Relaxed structures: amorphous Si77Ca23 oxynitride with 52% N

A learned potential made each cell by melting and quenching, and DFT then relaxed it at 0 K.

A cell of the glass, with its volume free (Ca9N30O28Si32), relaxed in r2SCAN+rVV10:
99
Lattice="10.8464 0 0 0 10.8464 0 0 0 10.8464" pbc="T T T"
Ca 2.576 4.97 0.341
N 7.298 2.95 0.444
Si 8.336 4.336 0.362
N 4.129 6.746 0.388
N 1.03 2.824 0.638
O 10.366 6.701 0.577
N 4.618 9.381 0.744
O 8.936 9.807 0.759
O 4.749 3.992 0.957
N 2.776 0.64 1.179
O 0.088 0.278 1.312
Si 1.287 1.436 1.561
Si 7.351 1.75 1.613
Si 3.126 9.798 1.578
O 8.696 5.047 1.834
N 2.171 8.417 1.775
Si 3.554 7.185 1.928
N 5.717 1.633 2.034
Si 9.609 6.432 1.981
Ca 6.412 6.251 2.051
O 8.428 7.575 2.152
Si 8.432 9.234 2.21
Si 4.124 1.01 2.313
Si 5.115 3.272 2.389
Si 5.346 9.222 2.455
N 8.602 1.401 2.589
Si 10.068 0.587 2.714
N 2.473 6.084 2.708
N 6.921 9.697 2.732
Si 1.279 7.335 2.903
N 3.639 2.553 2.989
N 4.819 7.682 2.987
N 4.101 10.327 3.01
Ca 1.01 4.301 3.242
N 10.716 6.413 3.185
N 0.678 1.503 3.285
N 6.101 4.259 3.255
N 9.66 9.863 3.395
O 1.181 8.411 4.225
Ca 7.451 0.261 4.542
Si 3.634 2.552 4.697
Si 10.663 9.238 4.705
Si 6.381 3.814 4.828
Si 1.158 1.209 4.947
O 2.633 3.887 4.953
O 7.623 2.748 5.11
Ca 3.404 7.808 5.152
N 2.855 1.175 5.317
O 5.105 2.838 5.278
O 0.415 10.661 5.331
O 6.693 5.182 5.712
O 9.893 8.599 5.938
N 0.564 2.443 5.995
Si 1.828 3.586 6.339
N 4.169 9.625 6.312
O 5.402 7.446 6.492
Si 7.938 2.389 6.711
Si 3.41 0.196 6.773
Si 5.776 5.91 6.849
N 8.223 0.738 6.856
N 0.754 4.733 7.004
O 4.504 4.944 6.957
Ca 9.812 6.714 7.029
O 2.231 7.065 7.026
O 9.071 3.502 7.137
O 2.924 3.085 7.427
Si 10.65 3.252 7.386
Si 5.156 8.865 7.41
O 6.59 2.828 7.472
Ca 10.572 0.094 7.598
O 2.013 10.717 7.614
O 6.648 9.472 7.747
N 4.344 1.011 7.888
Si 1.676 5.903 8.028
Si 7.57 10.753 8.234
Si 3.874 4.175 8.26
O 6.374 6.024 8.303
Si 5.601 1.89 8.408
N 0.29 2.402 8.721
Ca 1.906 8.678 8.785
O 4.407 8.473 8.897
N 2.802 5.138 9.021
N 0.543 6.668 8.979
N 8.775 6.743 9.125
O 8.853 10.282 9.113
O 6.68 0.915 9.187
Ca 2.401 1.405 9.297
N 4.962 3.272 9.318
Si 7.219 6.557 9.57
O 0.397 10.256 9.772
Si 10.114 6.137 9.899
Si 10.586 2.775 10.28
N 9.756 4.33 10.287
O 6.487 7.818 10.324
Si 4.866 8.076 10.482
Si 9.826 10.668 10.484
O 9.545 1.487 10.563
Si 5.913 3.864 10.616
N 6.956 5.234 10.652

A cell of the glass, with its volume free (Ca10N30O27Si31), relaxed in r2SCAN+rVV10:
98
Lattice="10.7369 0 0 0 10.7369 0 0 0 10.7369" pbc="T T T"
N 0.796 8.928 0.029
Ca 1.683 5.267 0.171
O 8.889 8.276 0.429
Si 2.468 8.642 0.38
O 3.948 4.756 0.482
O 7.233 6.035 0.492
Ca 4.786 6.774 0.625
Si 10.472 7.774 0.593
O 1.073 1.078 0.778
N 9.201 1.859 0.776
O 7.093 0.081 0.883
N 3.645 2.032 1.14
N 2.607 7.21 1.319
Si 2.546 0.75 1.492
N 3.243 9.9 1.456
Si 7.713 1.445 1.56
Si 10.62 1.9 1.632
N 6.543 2.721 1.597
O 0.557 3.431 1.812
Si 4.979 2.271 2.19
N 10.717 7.24 2.219
Ca 8.055 4.626 2.272
Si 1.655 6.963 2.659
O 1.824 5.345 2.989
N 5.067 0.763 3.106
N 2.402 0.61 3.249
N 7.947 1.027 3.205
O 10.642 1.329 3.158
O 4.468 3.483 3.243
Si 3.774 10.325 3.239
Si 0.88 4.085 3.297
O 8.279 6.669 3.435
Si 9.669 7.688 3.551
N 9.397 9.29 3.742
O 10.144 4.603 3.814
O 6.321 5.225 3.818
Si 6.445 1.072 4.042
O 2.132 7.761 4.001
Si 1.221 1.333 4.145
O 6.235 8 4.098
Si 8.489 10.519 4.236
Si 5.459 3.924 4.432
Si 6.989 6.613 4.447
N 1.446 3.001 4.492
N 4.069 9.355 4.752
N 6.384 2.558 4.865
N 10.35 7.105 4.95
N 6.821 10.43 4.972
Si 10.207 5.521 5.236
Si 3.146 7.862 5.244
Si 5.764 9.143 5.172
O 4.242 6.647 5.339
O 0.893 0.586 5.583
O 9.124 0.45 5.678
O 8.902 4.933 6.007
Si 1.086 3.435 6.131
N 5.1 4.27 6.103
N 0.917 5.132 6.14
N 6.835 6.489 6.158
Ca 10.503 8.932 6.174
Si 10.347 1.104 6.522
Si 5.211 5.963 6.524
Si 6.091 2.792 6.55
N 10.245 2.782 6.607
N 2.345 7.801 6.804
O 5.871 8.788 6.846
O 8.409 8.762 6.77
N 5.234 1.456 7.198
O 2.014 2.752 7.226
Si 8.926 3.8 7.196
Ca 7.452 0.109 7.266
Si 1.273 6.409 7.265
Si 7.354 7.703 7.271
N 7.467 3.009 7.515
O 10.519 7 7.752
Ca 3.941 9.814 7.859
O 10.421 0.474 8.004
Ca 3.515 4.096 8.011
N 4.756 6.322 8.084
Si 3.293 7.075 8.53
N 2.085 5.881 8.632
N 9.459 4.498 8.677
Si 9.579 6.167 8.843
N 7.98 7.01 8.81
Si 5.204 1.528 8.854
Ca 0.44 2.631 8.982
O 7.827 10.106 9.272
N 5.225 0.044 9.545
N 4.967 2.998 9.539
Ca 7.05 4.147 9.69
N 3.409 8.301 9.672
O 2.276 3.273 9.941
Ca 9.826 10.429 10.169
Si 6.563 10.092 10.278
O 10.295 6.385 10.353
Si 7.639 7.432 10.469
O 6.353 8.453 10.634
Si 3.725 3.25 10.69

A cell of the glass, with its volume free (Ca9N30O28Si32), relaxed in r2SCAN+rVV10:
99
Lattice="10.7861 0 0 0 10.7861 0 0 0 10.7861" pbc="T T T"
O 4.137 10.382 0.068
N 2.82 7.984 0.159
Si 2.721 0.387 0.317
O 0.064 7.817 0.408
N 1.433 10.128 0.518
N 6.157 5.359 0.718
Si 6.159 7.168 0.696
Si 10.674 10.743 0.673
N 7.835 0.598 0.761
Ca 5.679 1.505 0.993
Si 3.479 6.621 0.979
Si 1.425 8.49 0.978
O 0.135 1.545 1.146
N 9.668 5.44 1.059
N 7.554 7.565 1.568
N 4.856 7.477 1.718
O 2.801 1.171 1.766
O 1.549 3.468 1.911
N 9.906 9.892 1.929
Si 8.744 6.389 2.037
Si 1.359 1.943 2.222
N 2.561 5.995 2.18
Si 8.439 10.748 2.199
Si 6.24 4.752 2.343
N 6.144 3.121 2.607
Ca 8.837 3.181 2.848
N 1.245 8.315 2.763
O 7.769 5.279 2.893
Si 7.56 8.201 3.21
N 7.396 9.84 3.221
Si 10.424 8.822 3.253
O 5.108 5.455 3.357
Si 4.953 7.118 3.373
N 9.22 7.503 3.399
Ca 2.973 4.128 3.52
Si 2.145 6.946 3.469
N 8.837 0.987 3.641
N 0.873 1.527 3.79
O 3.582 7.773 3.978
O 6.168 1.062 4.263
Si 6.07 2.729 4.311
N 6.35 7.612 4.3
Si 10.316 0.593 4.477
Si 7.505 0.182 4.553
O 10.153 3.825 4.563
Ca 2.343 9.745 4.732
N 10.614 9.739 4.684
N 1.77 6.078 4.855
Si 0.515 2.793 5.04
O 7.431 3.365 4.968
N 4.546 2.905 5.102
Ca 8.727 5.517 5.055
O 1.84 3.387 5.624
O 10.423 1.572 5.865
Si 5.886 7.512 6.015
O 4.726 8.661 6.142
N 7.85 10.57 6.135
N 5.517 5.891 6.313
Si 1.174 6.643 6.306
O 3.879 0.245 6.371
Si 4.545 1.821 6.386
O 1.691 8.308 6.387
Ca 3.513 4.64 6.5
N 10.323 6.442 6.684
O 6.067 1.68 6.934
Ca 8.622 2.739 6.994
Ca 9.734 8.973 7.19
O 8.097 5.16 7.335
Si 4.45 9.765 7.303
Si 7.005 0.44 7.467
N 6.954 7.613 7.504
Si 6.599 5.861 7.595
O 3.751 2.455 7.675
N 2.191 6.449 7.894
Si 9.655 5.534 7.953
Si 1.968 8.237 8.058
N 5.865 10.1 8.15
O 10.147 4.042 8.339
N 3.417 9.088 8.494
N 7.958 1.155 8.647
O 0.62 8.763 8.66
Si 6.678 8.728 8.808
O 6.023 5.117 8.895
O 2.354 3.908 9.013
Si 3.47 2.688 9.259
Si 2.357 5.532 9.34
O 9.474 6.466 9.298
O 8.05 9.355 9.439
Si 8.347 0.192 9.94
O 2.505 1.499 9.914
O 9.993 0.135 10.025
N 5.658 8.105 10.08
Si 4.053 8.86 10.102
N 4.769 3.051 10.231
Si 5.19 4.682 10.242
O 0.994 5.588 10.234
Ca 0.346 3.36 10.33
N 3.759 5.675 10.333
Si 10.392 6.369 10.657

A cell of the glass, with its volume free (Ca10N30O27Si31), relaxed in r2SCAN+rVV10:
98
Lattice="10.7003 0 0 0 10.7003 0 0 0 10.7003" pbc="T T T"
N 8.564 6.89 0.147
Ca 7.747 9.273 0.076
Si 10.255 7.155 0.239
Si 1.233 9.041 0.303
O 0.3 5.645 0.459
Si 7.119 2.22 0.73
N 2.86 8.698 0.651
O 9.299 0.054 0.963
N 3.839 2.704 1.148
Si 2.207 3.082 1.165
Ca 3.858 0.065 1.309
Ca 6.83 5.65 1.401
O 8.586 2.356 1.451
N 0.09 8.263 1.486
O 5.067 7.311 1.602
Si 3.366 7.622 1.801
Si 0.965 5.496 1.98
O 2.498 6.267 2.032
N 6.154 1.749 2.121
N 5.97 9.831 2.232
Si 9.275 1.081 2.286
N 1.484 3.934 2.314
Si 4.948 2.911 2.432
N 5.378 4.471 2.735
Si 5.431 8.43 2.873
N 10.614 1.685 2.954
N 10.564 5.985 3.12
Si 10.533 7.678 3.125
Si 6.526 0.397 3.204
N 3.754 8.4 3.326
N 2.171 0.156 3.432
N 8.223 0.274 3.44
O 4.065 2.41 3.733
O 7.497 5.571 3.775
N 8.994 8.188 3.822
Ca 3.16 4.881 4.036
Si 2.443 9.353 3.999
Si 0.798 0.912 4.141
O 6.347 7.81 4.091
N 1.082 8.282 4.114
Ca 10.279 3.761 4.295
Si 6.086 4.676 4.266
Si 7.83 7.058 4.44
Si 8.901 9.791 4.534
N 5.82 0.536 4.865
O 10.344 10.462 4.945
Si 4.844 1.998 5.136
O 5.051 5.566 5.094
N 6.144 3.196 5.19
N 0.939 1.998 5.447
Ca 4.451 7.494 5.668
Si 1.537 7.832 5.682
O 2.734 9.106 5.669
N 2.349 6.35 5.779
N 8.618 4.048 5.972
N 7.91 9.643 6.04
N 8.094 6.842 6.119
Si 6.828 0.276 6.266
N 3.736 1.803 6.338
O 10.664 5.45 6.297
Si 7.325 3.169 6.433
O 7.822 1.565 6.547
Si 2.154 2.282 6.55
Si 9.062 5.434 6.779
Si 1.5 5.378 6.874
O 2.045 3.863 7.008
O 0.632 8.167 7.011
Si 7.411 8.186 6.971
O 5.799 8.241 7.149
Ca 9.949 0.684 7.158
Ca 3.526 10.47 7.505
O 5.99 0.246 7.69
O 1.718 1.284 7.935
O 6.65 3.541 7.903
O 1.562 6.044 8.362
Si 1.399 7.681 8.422
O 2.857 8.393 8.368
N 8.99 5.437 8.461
O 7.854 7.98 8.541
O 9.152 10.153 9.132
Si 6.194 4.216 9.295
Si 8.049 6.521 9.263
Ca 4.735 7.71 9.305
Si 5.782 0.372 9.35
O 4.563 3.962 9.448
O 6.411 5.901 9.385
Si 1.191 1.502 9.498
N 10.239 1.865 9.468
N 4.301 1.101 9.609
N 0.499 8.021 9.79
O 5.706 9.554 9.88
Si 3.852 2.624 10.069
Si 9.97 0.332 10.168
N 2.082 2.788 10.186
Ca 9.583 3.937 10.168
O 7.009 1.042 10.255
N 1.016 10.689 10.416
N 6.98 3.715 10.695

A cell of the glass, with its volume free (Ca9N30O28Si32), relaxed in r2SCAN+rVV10:
99
Lattice="10.841 0 0 0 10.841 0 0 0 10.841" pbc="T T T"
N 4.116 1.996 0.155
Si 9.603 9.972 0.217
O 0.907 6.5 0.341
O 5.209 5.054 0.463
N 9.109 0.709 0.577
Si 7.531 1.54 0.563
O 1.818 3.59 0.652
Si 8.923 4.07 0.682
Si 4.405 6.29 1.097
O 4.318 9.509 1.28
N 1.402 10.272 1.538
N 10.053 3.009 1.603
O 8.193 5.052 1.718
N 9.817 9.024 1.677
N 6.929 9.277 1.7
Si 1.512 6.263 1.841
Si 0.8 3.578 1.941
O 3.074 5.75 1.915
Si 9.243 1.575 2.112
N 5.323 7.103 2.23
Si 8.339 8.481 2.23
N 7.537 1.743 2.279
Ca 6.299 3.794 2.282
Si 5.328 8.748 2.343
Si 0.589 9.142 2.402
O 1.367 7.713 2.579
N 0.746 5.065 2.693
O 1.477 2.506 3.079
N 10.028 0.959 3.432
O 8.319 7.43 3.367
Ca 9.484 5.447 3.643
O 4.843 2.75 3.809
O 5.178 9.365 3.83
Ca 6.773 0.308 3.965
O 0.37 9.456 4.047
Si 0.333 1.999 4.14
Ca 3.042 4.264 4.147
Ca 6.351 6.635 4.236
O 7.534 4.617 4.528
O 10.595 3.414 4.689
Si 10.19 10.616 4.671
Ca 3.044 9.569 4.882
O 4.484 5.736 5.076
N 8.673 10.108 5.205
N 0.578 0.91 5.435
Si 4.999 2.351 5.359
O 5.056 0.62 5.625
O 6.583 2.516 5.798
O 2.804 7.652 5.838
Si 7.458 3.897 5.991
O 10.385 5.565 6.045
O 7.598 7.569 6.075
Si 10.343 3.985 6.222
N 3.758 2.942 6.269
Si 3.838 6.511 6.326
Si 8.089 9.177 6.477
O 8.906 3.322 6.582
Ca 0.825 7.178 6.929
Si 0.86 1.484 7.025
O 2.719 5.432 7.013
Si 5.292 10.818 7.134
N 0.734 3.256 7.223
N 6.877 4.895 7.191
Si 6.822 6.514 7.175
N 5.145 7.135 7.33
N 6.57 9.702 7.287
O 3.991 9.777 7.324
N 1.222 9.396 7.507
N 2.349 0.98 7.675
Si 3.554 2.214 7.747
N 9.3 9.016 7.715
O 10.459 0.777 7.895
Si 1.917 4.375 7.988
Si 2.572 10.166 8.114
Si 10.666 9.961 8.234
N 4.968 1.249 8.303
Si 5.879 8.378 8.301
N 7.259 7.285 8.659
O 1.05 5.518 8.77
N 2.908 3.349 8.931
Si 8.726 8.055 9.037
O 10.014 7.139 9.351
Ca 6.614 4.781 9.608
Ca 10.095 2.275 9.704
N 5.475 8.991 9.839
N 2.838 9.914 9.835
Si 5.066 1.168 10.002
Si 10.838 5.87 9.995
N 0.041 9.99 9.956
N 9.836 4.6 10.233
N 8.302 9.148 10.275
O 1.481 1.377 10.373
Si 2.64 2.595 10.5
N 6.462 0.479 10.622
Si 3.95 8.892 10.648
N 7.749 3.044 10.692
O 3.672 7.3 10.805
Si 6.764 9.642 10.807
Si 1.49 10.58 10.773

A cell of the glass, with its volume free (Ca9N30O28Si32), relaxed in r2SCAN+rVV10:
99
Lattice="10.7404 0 0 0 10.7404 0 0 0 10.7404" pbc="T T T"
O 4.625 4.474 0.099
Si 4.818 1.265 0.221
Si 3.522 9.74 0.309
Si 6.646 9.782 0.282
N 2.972 0.808 0.443
Si 3.081 4.134 0.534
O 0.746 1.879 0.557
Ca 10.121 3.717 0.611
O 2.024 5.303 0.774
Si 6.125 6.762 1.083
N 7.726 0.05 1.213
Si 7.63 1.832 1.21
Si 8.989 6.705 1.264
Si 10.57 9.021 1.279
N 5.842 1.991 1.388
N 7.508 5.884 1.605
N 6.422 8.605 1.645
Si 1.58 0.966 1.669
O 10.126 5.646 1.679
O 1.036 7.892 1.815
N 0.87 10.224 1.799
N 3.381 3.247 1.969
N 9.144 8.346 1.971
N 3.497 9.186 1.965
N 8.418 2.997 2.186
O 4.861 6.775 2.185
Si 7.851 9.458 2.38
Si 5.005 2.883 2.593
Si 4.885 8.374 2.616
Si 7.644 4.46 2.666
Si 1.916 9.115 2.665
Ca 1.221 5.853 2.923
O 6.041 4.114 3.022
N 1.678 1.409 3.29
Si 2.783 2.744 3.592
O 8.496 5.084 3.915
N 7.646 9.996 3.906
N 4.373 2.193 4.031
O 4.958 8.666 4.178
N 1.781 3.898 4.303
N 1.711 9.368 4.302
O 10.194 0.311 4.427
Ca 10.171 2.881 4.379
Si 1.132 0.202 4.502
Si 8.861 10.245 4.984
Ca 5.716 10.606 5.095
O 1.66 6.427 5.177
N 7.961 2.974 5.273
Ca 5.496 3.81 5.401
Si 8.305 4.643 5.527
Si 2.215 4.927 5.594
O 3.813 5.171 5.745
O 9.39 8.794 5.661
Ca 3.851 7.433 5.778
O 1.355 0.966 5.943
O 6.952 5.356 6.048
O 8.166 0.438 6.14
N 9.903 4.627 6.109
Si 7.754 1.964 6.529
Ca 0.89 8.153 6.465
O 6.082 2.068 6.831
O 7.13 8.998 6.853
Si 8.579 8.271 7.025
N 1.691 4.253 7.209
N 2.734 9.809 7.212
Si 2.239 0.626 7.304
N 3.431 1.916 7.463
Si 0.022 4.682 7.506
N 8.307 6.835 7.778
O 2.485 7.286 7.821
Si 5.025 1.482 7.948
O 5.528 10.708 7.872
O 8.447 2.187 7.962
N 4.91 8.189 7.958
Si 2.932 3.502 8.116
Ca 6.105 6.164 8.06
O 9.621 9.013 8.114
O 0.115 6.25 8.195
Si 6.17 9.23 8.177
O 4.392 4.291 8.27
Si 3.295 8.631 8.318
O 1.331 0.994 8.705
Si 9.303 6.097 8.878
N 9.644 4.351 9.012
Si 8.235 3.282 9.134
N 6.922 4.275 9.22
N 5.188 2.094 9.535
Si 5.39 3.816 9.557
Si 9.005 8.72 9.61
N 7.343 9.279 9.555
N 2.453 3.265 9.805
Ca 1.601 6.87 9.913
N 2.786 8.829 9.937
Si 1.859 1.71 10.04
O 5.837 6.858 10.303
N 9.238 7.084 10.294
O 8.316 2.293 10.477
O 10.138 9.489 10.525
N 5.101 10.355 10.733
